Relaxed structures from a DFT study of these cases:
- MoF6 adsorbed on amorphous Si2N2O with 1.7 NH2, 3.4 OH and 3.4 NH per nm²
- the reaction O-H* + MoF6 → O-MoF5* + HF on amorphous Si2N2O with 1.7 NH2, 3.4 OH and 3.4 NH per nm²
- the reaction N-H* + MoF6 → N-MoF5* + HF on amorphous Si2N2O with 1.7 NH2, 3.4 OH and 3.4 NH per nm²
- the reaction MoF6 → MoF5* + F* (opening one of the surface's Si-N bonds) on amorphous Si2N2O with 1.7 NH2, 3.4 OH and 3.4 NH per nm²

They can include metastable forms and reference structures, such as a clean host or a free molecule. Learned potentials proposed many of the starting structures, and made any amorphous part.

A slab (F5H23MoN38O18Si35), relaxed in r2SCAN+rVV10 with the first 43 atoms held:
120
Lattice="10.922 0 0 0.0679 10.7905 0 0 0 30" pbc="T T F"
H 0.708 9.594 6
H 10.115 7.177 6.79
N 0.896 10.101 6.853
H 7.608 5.787 6.981
H 4.85 7.588 7.139
H 3.106 3.447 7.18
H 0.412 4.178 7.15
H 6.426 8.573 7.28
H 3.903 5.499 7.486
H 7.761 3.693 7.649
O 9.733 1.228 7.785
H 4.053 0.94 7.923
N 7.094 8.241 7.956
Si 10.594 10.637 7.956
N 2.712 3.195 8.079
Si 4.576 6.609 8.206
Si 7.427 6.565 8.23
Si 10.137 7.73 8.165
N 9.49 9.339 8.226
N 7.232 0.273 8.261
Si 1.631 9.395 8.302
H 3.095 9.39 8.338
N 7.762 3.068 8.436
Si 1.142 3.917 8.402
H 6.286 0.528 8.525
Si 8.35 1.5 8.583
N 0.922 7.84 8.628
Si 3.59 1.934 8.909
Si 7.85 9.495 8.861
N 6.018 6.035 9.082
N 8.939 6.819 9.06
N 0.775 10.541 9.269
N 3.588 7.161 9.469
O 0.424 2.97 9.571
N 1.164 5.246 9.554
Si 1.85 6.815 9.665
O 4.874 2.335 9.835
O 2.588 1.441 10.069
Si 8.107 3.356 10.133
N 8.503 1.684 10.304
N 9.365 4.446 10.44
Si 9.002 6.091 10.548
Si 0.161 4.258 10.594
Si 1.457 0.44 10.609
N 7.654 9.657 10.612
Si 6.162 5.467 10.73
N 6.686 3.828 10.955
Si 3.832 7.175 11.189
Si 7.767 0.536 11.253
Si 5.566 2.566 11.287
O 10.336 6.605 11.294
N 2.102 7.256 11.347
O 2.45 10.035 11.27
N 7.523 6.311 11.391
O 4.795 5.889 11.498
N 0.429 1.04 11.886
N 6.262 1.104 11.959
O 4.387 8.37 12.146
Si 1.806 8.781 12.068
N 0.134 9.108 12.067
O 4.588 3.356 12.294
N 0.42 4.016 12.324
Si 7.961 9.211 12.322
N 8.797 10.73 12.536
Si 10.428 7.641 12.553
Si 10.466 10.611 12.682
Si 0.823 2.413 12.874
Si 8.009 6.424 13.03
N 8.829 7.92 12.975
N 2.444 2.225 13.332
Si 5.912 0.166 13.432
N 6.631 9.329 13.417
Si 3.662 3.378 13.591
Si 10.754 5.078 13.712
N 0.368 6.745 13.704
N 2.304 8.682 13.72
Si 3.978 8.975 13.664
N 4.303 10.686 13.744
N 8.993 5.163 13.755
O 3.18 4.824 14.106
O 10.898 2.136 14.272
N 6.867 6.452 14.288
O 10.726 10.46 14.306
Si 3.24 1.123 14.419
O 6.606 1.006 14.672
O 6.806 3.697 14.663
Si 6.443 8.098 14.716
Si 1.371 7.678 14.785
N 4.368 2.427 14.872
Si 7.69 5.048 14.938
N 4.774 8.215 14.953
N 0.617 4.565 15.149
Si 0.324 0.86 15.244
Si 6.024 2.403 15.245
H 4.24 7.493 15.433
N 2.016 0.69 15.528
H 0.366 3.659 15.512
Si 2.25 5.019 15.471
H 10.747 9.058 15.545
N 2.353 6.685 15.785
O 0.501 8.475 15.912
O 7.386 8.382 16.015
H 2.237 0.037 16.273
H 7.401 9.258 16.418
H 3.337 3.385 16.503
N 8.043 5.099 16.614
O 10.508 0.947 16.673
O 2.817 4.168 16.729
H 9.59 0.664 16.771
H 2.211 6.92 16.762
H 8.916 4.673 16.902
N 6.37 2.449 16.968
H 8.007 6.034 17.009
F 5.125 0.268 17.055
H 6.85 3.326 17.234
F 7.785 0.147 17.351
Mo 6.341 1.031 18.236
F 6.345 10.211 19.179
F 5.02 1.665 19.339
F 7.569 1.923 19.256

A slab (H24N38O18Si35), relaxed in r2SCAN+rVV10 with the first 43 atoms held:
115
Lattice="10.922 0 0 0.0679 10.7905 0 0 0 30" pbc="T T F"
H 0.708 9.594 6
H 10.115 7.177 6.79
N 0.896 10.101 6.853
H 7.608 5.787 6.981
H 4.85 7.588 7.139
H 3.106 3.447 7.18
H 0.412 4.178 7.15
H 6.426 8.573 7.28
H 3.903 5.499 7.486
H 7.761 3.693 7.649
O 9.733 1.228 7.785
H 4.053 0.94 7.923
N 7.094 8.241 7.956
Si 10.594 10.637 7.956
N 2.712 3.195 8.079
Si 4.576 6.609 8.206
Si 7.427 6.565 8.23
Si 10.137 7.73 8.165
N 9.49 9.339 8.226
N 7.232 0.273 8.261
Si 1.631 9.395 8.302
H 3.095 9.39 8.338
N 7.762 3.068 8.436
Si 1.142 3.917 8.402
H 6.286 0.528 8.525
Si 8.35 1.5 8.583
N 0.922 7.84 8.628
Si 3.59 1.934 8.909
Si 7.85 9.495 8.861
N 6.018 6.035 9.082
N 8.939 6.819 9.06
N 0.775 10.541 9.269
N 3.588 7.161 9.469
O 0.424 2.97 9.571
N 1.164 5.246 9.554
Si 1.85 6.815 9.665
O 4.874 2.335 9.835
O 2.588 1.441 10.069
Si 8.107 3.356 10.133
N 8.503 1.684 10.304
N 9.365 4.446 10.44
Si 9.002 6.091 10.548
Si 0.161 4.258 10.594
Si 1.459 0.44 10.607
N 7.65 9.656 10.612
Si 6.161 5.464 10.727
N 6.685 3.827 10.954
Si 3.834 7.176 11.188
Si 7.762 0.536 11.251
Si 5.566 2.564 11.292
O 10.336 6.604 11.294
N 2.103 7.255 11.347
O 2.45 10.035 11.269
N 7.522 6.308 11.383
O 4.793 5.887 11.496
N 0.431 1.042 11.885
N 6.263 1.104 11.96
O 4.392 8.372 12.143
Si 1.805 8.78 12.066
N 0.133 9.106 12.063
O 4.605 3.357 12.316
N 0.42 4.018 12.325
Si 7.953 9.214 12.328
N 8.796 10.731 12.532
Si 10.42 7.642 12.551
Si 10.463 10.611 12.669
Si 0.832 2.415 12.871
Si 7.993 6.414 13.025
N 8.82 7.914 12.973
N 2.45 2.229 13.332
N 6.635 9.345 13.434
Si 5.926 0.193 13.459
Si 3.678 3.371 13.614
Si 10.75 5.078 13.707
N 0.364 6.746 13.701
N 2.309 8.684 13.717
Si 3.988 8.982 13.659
N 8.987 5.164 13.759
N 4.311 10.691 13.757
O 3.178 4.818 14.12
O 10.908 2.141 14.272
N 6.849 6.441 14.271
O 10.723 10.459 14.294
Si 3.242 1.128 14.42
O 6.603 1.055 14.679
Si 6.445 8.096 14.713
Si 1.374 7.678 14.774
N 4.356 2.423 14.901
O 6.803 3.738 14.946
Si 7.725 5.077 14.985
N 4.774 8.218 14.954
Si 0.33 0.858 15.226
N 0.599 4.578 15.159
Si 5.998 2.391 15.403
H 4.245 7.474 15.404
N 2.012 0.667 15.52
H 0.341 3.673 15.518
Si 2.241 5.014 15.475
H 10.773 9.086 15.508
N 2.346 6.684 15.781
O 0.494 8.478 15.897
O 7.352 8.477 16.018
H 2.279 10.726 16.194
H 7.831 7.725 16.391
H 3.413 3.455 16.522
N 8.335 5.386 16.544
H 9.551 0.658 16.625
O 10.478 0.915 16.648
O 2.782 4.157 16.739
H 9.335 5.486 16.655
H 2.213 6.925 16.757
N 6.12 2.344 17.102
H 7.9 5.014 17.373
H 7.013 2.557 17.521
H 5.686 1.585 17.606

A slab (F6H24MoN38O18Si35), relaxed in r2SCAN+rVV10 with the first 43 atoms held:
122
Lattice="10.922 0 0 0.0679 10.7905 0 0 0 30" pbc="T T F"
H 0.708 9.594 6
H 10.115 7.177 6.79
N 0.896 10.101 6.853
H 7.609 5.787 6.981
H 4.85 7.588 7.139
H 3.106 3.447 7.18
H 0.412 4.178 7.151
H 6.426 8.573 7.281
H 3.903 5.499 7.486
H 7.761 3.693 7.649
O 9.733 1.228 7.785
H 4.053 0.94 7.923
N 7.094 8.241 7.956
Si 10.594 10.637 7.956
N 2.712 3.195 8.079
Si 4.576 6.609 8.206
Si 7.427 6.565 8.23
Si 10.137 7.73 8.165
N 9.49 9.339 8.226
N 7.232 0.273 8.261
Si 1.631 9.395 8.302
H 3.095 9.39 8.338
N 7.762 3.069 8.437
Si 1.142 3.917 8.402
H 6.286 0.528 8.525
Si 8.35 1.501 8.583
N 0.922 7.84 8.628
Si 3.59 1.934 8.909
Si 7.85 9.495 8.861
N 6.018 6.035 9.082
N 8.939 6.819 9.06
N 0.775 10.541 9.269
N 3.588 7.161 9.469
O 0.424 2.97 9.571
N 1.164 5.246 9.554
Si 1.85 6.815 9.665
O 4.874 2.335 9.835
O 2.588 1.441 10.069
Si 8.107 3.356 10.133
N 8.503 1.684 10.305
N 9.365 4.446 10.44
Si 9.002 6.091 10.548
Si 0.161 4.258 10.594
Si 1.455 0.444 10.607
N 7.646 9.652 10.603
Si 6.161 5.466 10.731
N 6.686 3.829 10.957
Si 7.757 0.535 11.245
Si 3.828 7.172 11.187
Si 5.563 2.563 11.289
O 10.326 6.59 11.324
N 2.097 7.252 11.348
O 2.449 10.039 11.271
N 7.522 6.313 11.402
O 4.796 5.89 11.503
N 0.415 1.049 11.864
N 6.254 1.098 11.951
N 0.127 9.105 12.029
O 4.381 8.374 12.132
Si 1.797 8.784 12.06
O 4.597 3.349 12.307
N 0.426 4.013 12.327
Si 7.962 9.215 12.307
N 8.787 10.73 12.521
Si 10.432 7.654 12.565
Si 10.46 10.613 12.659
Si 0.824 2.396 12.879
Si 8.028 6.443 13.032
N 8.832 7.934 12.981
N 2.448 2.197 13.318
Si 5.914 0.172 13.435
N 6.62 9.318 13.388
Si 3.667 3.342 13.603
Si 3.967 8.972 13.648
N 8.991 5.144 13.735
Si 10.77 5.077 13.702
N 0.344 6.761 13.743
N 2.298 8.679 13.713
N 4.309 10.67 13.755
O 3.16 4.787 14.1
O 10.733 10.445 14.249
O 10.915 2.126 14.282
N 6.931 6.472 14.349
Si 3.222 1.098 14.425
O 6.609 1.005 14.665
O 6.694 3.715 14.691
Si 6.414 8.113 14.674
Si 1.379 7.697 14.804
N 4.346 2.397 14.898
Si 7.68 4.976 14.855
N 4.757 8.166 14.919
Si 0.292 0.806 15.234
N 0.587 4.561 15.163
Si 6.003 2.354 15.335
H 0.382 3.607 15.43
H 4.23 7.424 15.377
N 1.997 0.639 15.512
Si 2.239 4.993 15.467
N 2.359 6.655 15.765
O 0.644 8.631 15.91
O 7.246 8.73 15.96
H 2.272 10.736 16.223
H 3.29 3.326 16.447
H 10.772 8.3 16.358
O 10.397 1.01 16.599
N 8.256 4.816 16.561
H 9.271 4.91 16.636
O 2.806 4.123 16.712
H 2.308 6.917 16.742
F 9.172 7.362 16.818
H 7.935 3.906 16.938
N 6.42 2.367 16.992
H 10.006 0.246 17.052
H 7.832 5.605 17.125
H 6.751 1.484 17.37
F 6.984 6.815 17.566
H 5.788 2.802 17.651
Mo 7.895 8.604 17.668
F 9.608 9.458 17.679
F 7.59 10.475 17.768
F 6.296 8.776 18.59
F 8.515 7.882 19.25
